Relaxed structures from a DFT study of interstitial F at the coincidence interface of C54 TiSi2(001) with Ru(0001)

They can include metastable forms and reference structures, such as a clean host or a free molecule. Learned potentials proposed many of the starting structures, and made any amorphous part.

A slab (FRu48Si56Ti28), relaxed in r2SCAN with the first 24 atoms held:
133
Lattice="9.5153 0 0 4.7153 8.2648 0 0 0 34.15" pbc="T T F"
Ru 4.803 2.753 12.722
Ru 9.56 2.753 12.722
Ru 7.16 6.886 12.722
Ru 11.917 6.886 12.722
Ru 0.071 0.02 12.765
Ru 4.828 0.02 12.765
Ru 2.451 1.391 12.802
Ru 7.209 1.391 12.802
Ru 2.429 4.152 12.765
Ru 7.186 4.152 12.765
Ru 4.808 5.523 12.802
Ru 9.566 5.523 12.802
Si 1.7 2.829 14.694
Si 6.458 2.829 14.694
Si 4.114 4.127 14.698
Si 8.872 4.127 14.698
Si 4.057 6.962 14.694
Si 8.815 6.962 14.694
Si 6.471 8.259 14.698
Si 11.229 8.259 14.698
Ti 4.128 1.396 14.869
Ti 8.885 1.396 14.869
Ti 6.485 5.529 14.869
Ti 11.243 5.529 14.869
Ru 1.663 0.004 6.503
Ru 6.42 0.004 6.503
Ru 4.032 1.383 6.505
Ru 8.789 1.383 6.505
Ru 1.649 2.765 6.503
Ru 6.407 2.765 6.503
Ru 4.02 4.137 6.503
Ru 8.778 4.137 6.503
Ru 6.389 5.516 6.505
Ru 11.147 5.516 6.505
Ru 4.007 6.897 6.503
Ru 8.764 6.897 6.503
Ru 0.073 0.012 8.525
Ru 4.83 0.012 8.525
Ru 2.445 1.387 8.524
Ru 7.203 1.387 8.524
Ru 4.816 2.762 8.522
Ru 9.573 2.762 8.522
Ru 2.43 4.144 8.525
Ru 7.188 4.144 8.525
Ru 4.803 5.52 8.524
Ru 9.561 5.52 8.524
Ru 7.174 6.894 8.522
Ru 11.931 6.894 8.522
Ru 1.663 0.004 10.619
Ru 6.421 0.004 10.619
Ru 4.026 1.385 10.638
Ru 8.784 1.385 10.638
Ru 1.638 2.765 10.619
Ru 6.396 2.765 10.619
Ru 4.021 4.136 10.619
Ru 8.779 4.136 10.619
Ru 6.384 5.517 10.639
Ru 11.142 5.518 10.639
Ru 3.996 6.898 10.619
Ru 8.754 6.898 10.619
Si 0.667 0.799 16.946
Si 5.424 0.8 16.946
Ti 5.359 3.552 16.915
Ti 10.117 3.551 16.917
Si 3.024 4.93 16.946
Si 7.782 4.931 16.948
Ti 7.717 7.684 16.917
Ti 12.475 7.684 16.915
Si 2.936 2.165 16.958
Si 7.694 2.166 16.959
Si 5.294 6.297 16.958
Si 10.051 6.296 16.958
Si 3.048 0.811 19.081
Si 7.803 0.811 19.078
Si 5.335 2.153 19.072
Si 10.093 2.153 19.076
Ti 2.993 3.548 19.087
Ti 7.751 3.547 19.089
Si 5.409 4.944 19.079
Si 10.163 4.944 19.081
Si 7.695 6.286 19.075
Si 12.453 6.287 19.07
Ti 5.351 7.68 19.084
Ti 10.107 7.68 19.082
Si 4.169 0.088 21.208
Si 8.926 0.092 21.207
Ti 1.812 1.481 21.216
Ti 6.568 1.488 21.21
Si 4.219 2.879 21.214
Si 8.977 2.874 21.218
Si 6.521 4.216 21.219
Si 11.28 4.218 21.213
Ti 4.168 5.609 21.207
Ti 8.927 5.612 21.217
Si 6.571 7.003 21.212
Si 11.331 7.005 21.202
Si 1.805 0.074 23.334
Si 6.547 0.083 23.31
Ti 4.191 1.484 23.335
Ti 8.939 1.479 23.346
Si 1.829 2.891 23.344
Ti 6.559 5.608 23.347
Ti 11.31 5.62 23.332
Si 4.194 7.011 23.309
Si 8.938 7.016 23.339
Si 6.601 2.889 23.364
Si 4.149 4.21 23.351
Si 8.905 4.198 23.351
Si 5.425 0.79 25.443
Ti 12.489 7.685 25.43
Si 0.656 0.798 25.459
Si 7.73 2.143 25.528
Si 2.977 2.17 25.455
Ti 5.359 3.543 25.545
Ti 10.142 3.553 25.536
Si 7.765 4.888 25.497
Si 3.01 4.982 25.476
Si 5.337 6.313 25.45
Si 10.074 6.291 25.455
Ti 7.728 7.676 25.515
Si 7.783 0.688 27.643
Si 3.004 0.966 27.586
Si 5.342 1.979 27.568
Si 10.104 2.002 27.576
Ti 2.998 3.589 27.568
Si 5.341 5.109 27.568
Si 10.218 5.095 27.586
Si 7.72 6.15 27.586
Si 12.473 6.366 27.623
Ti 5.38 7.682 27.611
Ti 10.073 7.678 27.601
Ti 7.749 3.507 27.815
F 7.716 3.469 29.616

A slab (FRu48Si56Ti28), relaxed in r2SCAN with the first 24 atoms held:
133
Lattice="9.5153 0 0 4.7153 8.2648 0 0 0 34.15" pbc="T T F"
Ru 4.803 2.753 12.722
Ru 9.56 2.753 12.722
Ru 7.16 6.886 12.722
Ru 11.917 6.886 12.722
Ru 0.071 0.02 12.765
Ru 4.828 0.02 12.765
Ru 2.451 1.391 12.802
Ru 7.209 1.391 12.802
Ru 2.429 4.152 12.765
Ru 7.186 4.152 12.765
Ru 4.808 5.523 12.802
Ru 9.566 5.523 12.802
Si 1.7 2.829 14.694
Si 6.458 2.829 14.694
Si 4.114 4.127 14.698
Si 8.872 4.127 14.698
Si 4.057 6.962 14.694
Si 8.815 6.962 14.694
Si 6.471 8.259 14.698
Si 11.229 8.259 14.698
Ti 4.128 1.396 14.869
Ti 8.885 1.396 14.869
Ti 6.485 5.529 14.869
Ti 11.243 5.529 14.869
Ru 1.663 0.003 6.504
Ru 6.421 0.003 6.504
Ru 4.032 1.383 6.505
Ru 8.79 1.383 6.505
Ru 1.649 2.764 6.503
Ru 6.407 2.764 6.503
Ru 4.021 4.136 6.504
Ru 8.778 4.136 6.504
Ru 6.39 5.515 6.505
Ru 11.147 5.515 6.505
Ru 4.007 6.897 6.503
Ru 8.765 6.897 6.503
Ru 0.073 0.011 8.525
Ru 4.83 0.011 8.525
Ru 2.445 1.387 8.524
Ru 7.203 1.387 8.524
Ru 4.816 2.761 8.522
Ru 9.574 2.761 8.522
Ru 2.431 4.144 8.525
Ru 7.188 4.144 8.525
Ru 4.803 5.519 8.524
Ru 9.561 5.519 8.524
Ru 7.174 6.894 8.522
Ru 11.931 6.894 8.522
Ru 1.664 0.004 10.619
Ru 6.421 0.004 10.619
Ru 4.026 1.385 10.639
Ru 8.784 1.385 10.639
Ru 1.639 2.765 10.62
Ru 6.396 2.765 10.619
Ru 4.021 4.136 10.619
Ru 8.779 4.136 10.619
Ru 6.384 5.517 10.639
Ru 11.142 5.517 10.639
Ru 3.996 6.897 10.619
Ru 8.754 6.897 10.62
Si 0.666 0.799 16.949
Si 5.424 0.797 16.945
Ti 5.359 3.551 16.912
Ti 10.116 3.55 16.92
Si 3.023 4.93 16.946
Si 7.782 4.932 16.949
Ti 7.717 7.682 16.919
Ti 12.474 7.683 16.913
Si 2.935 2.163 16.959
Si 7.693 2.164 16.958
Si 5.293 6.298 16.958
Si 10.05 6.295 16.959
Si 3.045 0.811 19.085
Si 7.808 0.807 19.074
Si 5.333 2.154 19.064
Si 10.093 2.151 19.082
Ti 2.989 3.547 19.084
Ti 7.749 3.545 19.087
Si 5.405 4.94 19.074
Si 10.159 4.943 19.086
Si 7.693 6.283 19.081
Si 12.449 6.286 19.066
Ti 5.35 7.677 19.089
Ti 10.106 7.679 19.085
Si 4.164 0.081 21.214
Si 8.919 0.081 21.214
Ti 1.809 1.476 21.227
Ti 6.565 1.476 21.192
Si 4.215 2.875 21.202
Si 8.969 2.868 21.218
Si 6.52 4.217 21.212
Si 11.281 4.222 21.214
Ti 4.166 5.613 21.197
Ti 8.922 5.61 21.228
Si 6.573 7.002 21.222
Si 11.329 7.002 21.208
Si 6.532 0.081 23.313
Ti 4.194 1.493 23.326
Ti 8.95 1.464 23.345
Si 6.617 2.864 23.314
Si 4.125 4.219 23.313
Ti 11.303 5.622 23.343
Si 4.215 7.003 23.334
Si 1.806 0.063 23.368
Si 1.805 2.89 23.351
Si 8.917 4.202 23.365
Ti 6.54 5.602 23.351
Si 8.925 7.024 23.361
Si 2.967 2.203 25.438
Ti 5.369 3.537 25.407
Ti 12.476 7.674 25.436
Si 0.658 0.76 25.484
Si 5.412 0.842 25.457
Si 7.728 2.111 25.485
Si 7.765 4.887 25.464
Si 3.02 4.982 25.481
Si 5.314 6.236 25.528
Si 10.077 6.315 25.472
Ti 10.126 3.547 25.562
Ti 7.731 7.671 25.593
Si 3.073 1.064 27.541
Si 7.843 0.683 27.645
Si 10.114 1.945 27.613
Si 5.37 2.221 27.602
Ti 7.782 3.49 27.594
Ti 2.936 3.622 27.593
Si 5.436 4.717 27.637
Si 10.146 5.163 27.637
Ti 10.091 7.762 27.575
Si 7.722 6.091 27.68
Si 12.459 6.395 27.654
Ti 5.411 7.622 27.668
F 6.909 6.891 29.073

A slab (FRu48Si56Ti28), relaxed in r2SCAN with the first 24 atoms held:
133
Lattice="9.5153 0 0 4.7153 8.2648 0 0 0 34.15" pbc="T T F"
Ru 4.803 2.753 12.722
Ru 9.56 2.753 12.722
Ru 7.16 6.886 12.722
Ru 11.917 6.886 12.722
Ru 0.071 0.02 12.765
Ru 4.828 0.02 12.765
Ru 2.451 1.391 12.802
Ru 7.209 1.391 12.802
Ru 2.429 4.152 12.765
Ru 7.186 4.152 12.765
Ru 4.808 5.523 12.802
Ru 9.566 5.523 12.802
Si 1.7 2.829 14.694
Si 6.458 2.829 14.694
Si 4.114 4.127 14.698
Si 8.872 4.127 14.698
Si 4.057 6.962 14.694
Si 8.815 6.962 14.694
Si 6.471 8.259 14.698
Si 11.229 8.259 14.698
Ti 4.128 1.396 14.869
Ti 8.885 1.396 14.869
Ti 6.485 5.529 14.869
Ti 11.243 5.529 14.869
F 8.725 6.917 4.555
Ru 1.628 0.012 6.509
Ru 6.442 0.031 6.51
Ru 4.043 1.416 6.51
Ru 8.789 1.384 6.504
Ru 1.647 2.768 6.506
Ru 6.405 2.76 6.505
Ru 4.018 4.136 6.502
Ru 8.792 4.101 6.509
Ru 6.354 5.51 6.512
Ru 11.17 5.488 6.51
Ru 4.011 6.894 6.506
Ru 8.762 6.898 6.49
Ru 0.072 0.012 8.524
Ru 4.828 0.009 8.52
Ru 2.445 1.39 8.527
Ru 7.204 1.387 8.524
Ru 4.815 2.762 8.521
Ru 9.573 2.76 8.523
Ru 2.43 4.143 8.525
Ru 7.188 4.14 8.526
Ru 4.802 5.518 8.524
Ru 9.559 5.522 8.518
Ru 7.177 6.894 8.516
Ru 11.935 6.892 8.524
Ru 1.666 0.001 10.616
Ru 6.417 0.002 10.616
Ru 4.027 1.381 10.637
Ru 8.783 1.384 10.645
Ru 1.64 2.763 10.623
Ru 6.395 2.766 10.622
Ru 4.021 4.136 10.625
Ru 8.78 4.142 10.617
Ru 6.387 5.519 10.635
Ru 11.136 5.518 10.637
Ru 3.996 6.898 10.622
Ru 8.754 6.897 10.617
Si 0.666 0.799 16.948
Si 5.424 0.798 16.947
Ti 10.117 3.55 16.919
Ti 5.358 3.551 16.914
Si 3.023 4.93 16.947
Si 7.781 4.931 16.949
Ti 7.717 7.682 16.919
Ti 12.474 7.683 16.914
Si 2.936 2.163 16.96
Si 7.693 2.165 16.958
Si 5.293 6.297 16.958
Si 10.051 6.296 16.96
Si 3.045 0.81 19.086
Si 7.804 0.808 19.074
Si 5.333 2.154 19.067
Si 10.092 2.152 19.079
Ti 2.989 3.547 19.087
Ti 7.749 3.545 19.087
Si 5.405 4.941 19.074
Si 10.16 4.943 19.086
Si 7.692 6.284 19.079
Si 12.448 6.287 19.067
Ti 5.349 7.678 19.087
Ti 10.104 7.679 19.087
Si 4.165 0.088 21.217
Si 8.921 0.085 21.21
Ti 1.808 1.479 21.223
Ti 6.566 1.48 21.198
Si 4.214 2.874 21.21
Si 8.97 2.871 21.218
Si 6.521 4.219 21.21
Si 11.281 4.22 21.217
Ti 4.165 5.612 21.198
Ti 8.923 5.612 21.223
Si 6.57 7.003 21.218
Si 11.329 7.006 21.21
Si 6.527 0.085 23.322
Ti 4.191 1.493 23.34
Ti 8.948 1.467 23.341
Si 6.611 2.874 23.323
Si 4.127 4.217 23.322
Ti 6.548 5.6 23.342
Ti 11.306 5.625 23.341
Si 4.211 7.006 23.323
Si 1.806 0.067 23.355
Si 1.817 2.892 23.355
Si 8.921 4.199 23.355
Si 8.932 7.025 23.356
Ti 5.369 3.547 25.435
Ti 12.484 7.679 25.435
Si 0.659 0.768 25.472
Si 5.423 0.853 25.484
Si 7.716 2.109 25.484
Si 2.965 2.191 25.471
Si 7.775 4.901 25.472
Si 3.024 4.984 25.484
Si 5.316 6.243 25.485
Si 10.08 6.323 25.471
Ti 10.128 3.546 25.554
Ti 7.727 7.679 25.554
Si 3.014 1.022 27.615
Si 10.127 1.938 27.615
Ti 7.817 3.462 27.605
Ti 2.924 3.63 27.604
Si 10.131 5.155 27.614
Si 7.725 6.07 27.615
Ti 5.417 7.595 27.605
Ti 10.04 7.763 27.603
Si 7.834 0.668 27.66
Si 5.308 2.291 27.66
Si 5.434 4.801 27.659
Si 12.424 6.423 27.659

A slab (FRu48Si56Ti28), relaxed in r2SCAN with the first 24 atoms held:
133
Lattice="9.5153 0 0 4.7153 8.2648 0 0 0 34.15" pbc="T T F"
Ru 4.803 2.753 12.722
Ru 9.56 2.753 12.722
Ru 7.16 6.886 12.722
Ru 11.917 6.886 12.722
Ru 0.071 0.02 12.765
Ru 4.828 0.02 12.765
Ru 2.451 1.391 12.802
Ru 7.209 1.391 12.802
Ru 2.429 4.152 12.765
Ru 7.186 4.152 12.765
Ru 4.808 5.523 12.802
Ru 9.566 5.523 12.802
Si 1.7 2.829 14.694
Si 6.458 2.829 14.694
Si 4.114 4.127 14.698
Si 8.872 4.127 14.698
Si 4.057 6.962 14.694
Si 8.815 6.962 14.694
Si 6.471 8.259 14.698
Si 11.229 8.259 14.698
Ti 4.128 1.396 14.869
Ti 8.885 1.396 14.869
Ti 6.485 5.529 14.869
Ti 11.243 5.529 14.869
F 10.354 6.893 4.856
Ru 1.642 0.038 6.499
Ru 4.014 1.415 6.516
Ru 8.824 1.382 6.5
Ru 1.633 2.732 6.497
Ru 6.387 2.798 6.499
Ru 4.053 4.132 6.499
Ru 8.762 4.104 6.515
Ru 6.372 5.485 6.501
Ru 11.125 5.554 6.508
Ru 4.043 6.896 6.515
Ru 8.801 6.894 6.508
Ru 11.119 8.234 6.506
Ru 0.076 0.013 8.527
Ru 4.825 0.021 8.536
Ru 2.442 1.391 8.526
Ru 7.204 1.39 8.504
Ru 4.812 2.766 8.524
Ru 9.573 2.756 8.523
Ru 2.43 4.141 8.503
Ru 7.185 4.14 8.527
Ru 4.808 5.517 8.526
Ru 9.553 5.51 8.536
Ru 7.169 6.895 8.502
Ru 11.943 6.893 8.533
Ru 1.667 0.001 10.622
Ru 6.424 0.008 10.614
Ru 4.025 1.384 10.64
Ru 8.778 1.383 10.642
Ru 1.639 2.771 10.623
Ru 6.395 2.759 10.622
Ru 4.015 4.14 10.623
Ru 8.778 4.135 10.619
Ru 6.387 5.519 10.642
Ru 11.142 5.512 10.633
Ru 3.997 6.898 10.62
Ru 8.749 6.897 10.614
Si 0.665 0.798 16.948
Si 5.423 0.797 16.947
Ti 5.359 3.55 16.913
Ti 10.116 3.549 16.92
Si 3.023 4.929 16.947
Si 7.781 4.93 16.948
Ti 7.716 7.682 16.919
Ti 12.473 7.682 16.914
Si 2.935 2.162 16.96
Si 7.692 2.163 16.958
Si 5.292 6.296 16.958
Si 10.05 6.295 16.96
Si 3.045 0.809 19.085
Si 7.804 0.807 19.074
Si 5.333 2.153 19.067
Si 10.092 2.151 19.08
Ti 2.988 3.546 19.087
Ti 7.749 3.545 19.087
Si 5.405 4.94 19.074
Si 10.16 4.942 19.085
Si 7.692 6.283 19.079
Si 12.448 6.285 19.068
Ti 5.349 7.677 19.087
Ti 10.104 7.678 19.087
Si 4.164 0.086 21.217
Si 8.92 0.083 21.21
Ti 1.807 1.477 21.223
Ti 6.565 1.477 21.198
Si 4.213 2.872 21.21
Si 8.968 2.869 21.217
Si 6.52 4.215 21.21
Si 11.28 4.218 21.217
Ti 4.165 5.61 21.198
Ti 8.922 5.61 21.223
Si 6.569 7.001 21.217
Si 11.328 7.004 21.21
Si 6.524 0.082 23.322
Ti 4.188 1.49 23.341
Ti 8.945 1.465 23.341
Si 6.609 2.871 23.323
Si 4.124 4.214 23.322
Ti 6.545 5.597 23.341
Ti 11.304 5.623 23.341
Si 4.209 7.003 23.323
Si 1.803 0.064 23.355
Si 1.814 2.89 23.355
Si 8.919 4.196 23.355
Si 8.929 7.022 23.355
Ti 5.366 3.543 25.435
Ti 12.481 7.675 25.435
Si 0.656 0.765 25.472
Si 5.42 0.848 25.484
Si 7.713 2.105 25.484
Si 2.961 2.188 25.471
Si 7.771 4.897 25.472
Si 3.02 4.98 25.484
Si 5.313 6.238 25.484
Si 10.077 6.32 25.471
Ti 10.124 3.543 25.554
Ti 7.724 7.675 25.554
Si 3.011 1.019 27.614
Si 10.122 1.935 27.615
Ti 7.812 3.458 27.604
Ti 2.92 3.627 27.603
Si 10.126 5.152 27.614
Si 7.722 6.067 27.615
Ti 5.413 7.591 27.604
Ti 10.036 7.759 27.603
Si 7.83 0.665 27.66
Si 5.303 2.287 27.66
Si 5.429 4.798 27.659
Si 12.42 6.418 27.659

A slab (FRu48Si56Ti28), relaxed in r2SCAN with the first 24 atoms held:
133
Lattice="9.5153 0 0 4.7153 8.2648 0 0 0 34.15" pbc="T T F"
Ru 4.803 2.753 12.722
Ru 9.56 2.753 12.722
Ru 7.16 6.886 12.722
Ru 11.917 6.886 12.722
Ru 0.071 0.02 12.765
Ru 4.828 0.02 12.765
Ru 2.451 1.391 12.802
Ru 7.209 1.391 12.802
Ru 2.429 4.152 12.765
Ru 7.186 4.152 12.765
Ru 4.808 5.523 12.802
Ru 9.566 5.523 12.802
Si 1.7 2.829 14.694
Si 6.458 2.829 14.694
Si 4.114 4.127 14.698
Si 8.872 4.127 14.698
Si 4.057 6.962 14.694
Si 8.815 6.962 14.694
Si 6.471 8.259 14.698
Si 11.229 8.259 14.698
Ti 4.128 1.396 14.869
Ti 8.885 1.396 14.869
Ti 6.485 5.529 14.869
Ti 11.243 5.529 14.869
F 4.825 0.013 4.874
Ru 1.617 0.006 6.505
Ru 6.395 0.004 6.503
Ru 4.045 1.36 6.501
Ru 8.804 1.403 6.507
Ru 1.623 2.769 6.506
Ru 6.428 2.803 6.505
Ru 8.791 4.109 6.505
Ru 4.027 4.16 6.506
Ru 6.362 5.513 6.508
Ru 11.169 5.476 6.507
Ru 4.021 6.872 6.505
Ru 8.777 6.918 6.503
Ru 0.073 0.01 8.524
Ru 2.446 1.393 8.514
Ru 7.209 1.385 8.516
Ru 4.808 2.763 8.512
Ru 9.573 2.761 8.529
Ru 2.429 4.145 8.526
Ru 7.187 4.142 8.525
Ru 4.802 5.519 8.53
Ru 9.555 5.514 8.515
Ru 7.172 6.888 8.514
Ru 11.937 6.894 8.514
Ru 4.83 0.012 8.554
Ru 1.664 0.005 10.621
Ru 6.426 0.004 10.616
Ru 4.022 1.388 10.636
Ru 8.779 1.381 10.64
Ru 1.644 2.761 10.62
Ru 6.393 2.762 10.62
Ru 4.022 4.129 10.62
Ru 8.78 4.143 10.62
Ru 6.389 5.519 10.639
Ru 11.138 5.519 10.64
Ru 3.99 6.901 10.621
Ru 8.753 6.892 10.617
Si 0.666 0.798 16.948
Si 5.424 0.796 16.947
Ti 5.359 3.549 16.914
Ti 10.117 3.549 16.919
Si 3.023 4.928 16.946
Si 7.782 4.93 16.948
Ti 7.716 7.682 16.919
Ti 12.474 7.681 16.914
Si 2.934 2.162 16.961
Si 7.692 2.163 16.958
Si 5.293 6.295 16.958
Si 10.05 6.295 16.959
Si 3.045 0.808 19.086
Si 7.805 0.807 19.074
Si 10.092 2.15 19.079
Si 5.333 2.152 19.068
Ti 2.989 3.545 19.087
Ti 7.749 3.544 19.087
Si 5.405 4.939 19.075
Si 10.161 4.941 19.086
Si 7.692 6.282 19.079
Si 12.449 6.285 19.068
Ti 5.35 7.676 19.087
Ti 10.105 7.677 19.087
Si 4.164 0.083 21.218
Si 8.92 0.081 21.21
Ti 1.807 1.475 21.223
Ti 6.565 1.475 21.199
Si 4.213 2.869 21.21
Si 8.969 2.866 21.218
Si 6.52 4.213 21.21
Si 11.279 4.216 21.218
Ti 4.165 5.607 21.199
Ti 8.923 5.608 21.223
Si 6.569 6.999 21.217
Si 11.329 7.002 21.21
Si 6.524 0.08 23.323
Ti 4.188 1.488 23.341
Ti 8.945 1.462 23.342
Si 6.609 2.869 23.324
Si 4.124 4.212 23.323
Ti 6.545 5.595 23.341
Ti 11.304 5.62 23.341
Si 4.209 7.001 23.324
Si 1.803 0.061 23.355
Si 1.814 2.887 23.355
Si 8.919 4.194 23.355
Si 8.929 7.019 23.355
Ti 5.366 3.539 25.435
Ti 12.481 7.672 25.435
Si 0.656 0.762 25.472
Si 5.42 0.845 25.484
Si 7.712 2.102 25.485
Si 2.961 2.184 25.472
Si 7.771 4.894 25.472
Si 3.02 4.977 25.484
Si 5.312 6.234 25.485
Si 10.076 6.317 25.472
Ti 10.123 3.54 25.554
Ti 7.724 7.672 25.554
Si 3.01 1.016 27.615
Si 10.121 1.931 27.615
Ti 7.812 3.455 27.605
Ti 2.919 3.624 27.604
Si 10.126 5.148 27.615
Si 7.722 6.064 27.615
Ti 5.413 7.588 27.605
Ti 10.035 7.756 27.604
Si 7.83 0.662 27.66
Si 5.303 2.283 27.66
Si 5.429 4.795 27.66
Si 12.419 6.415 27.659
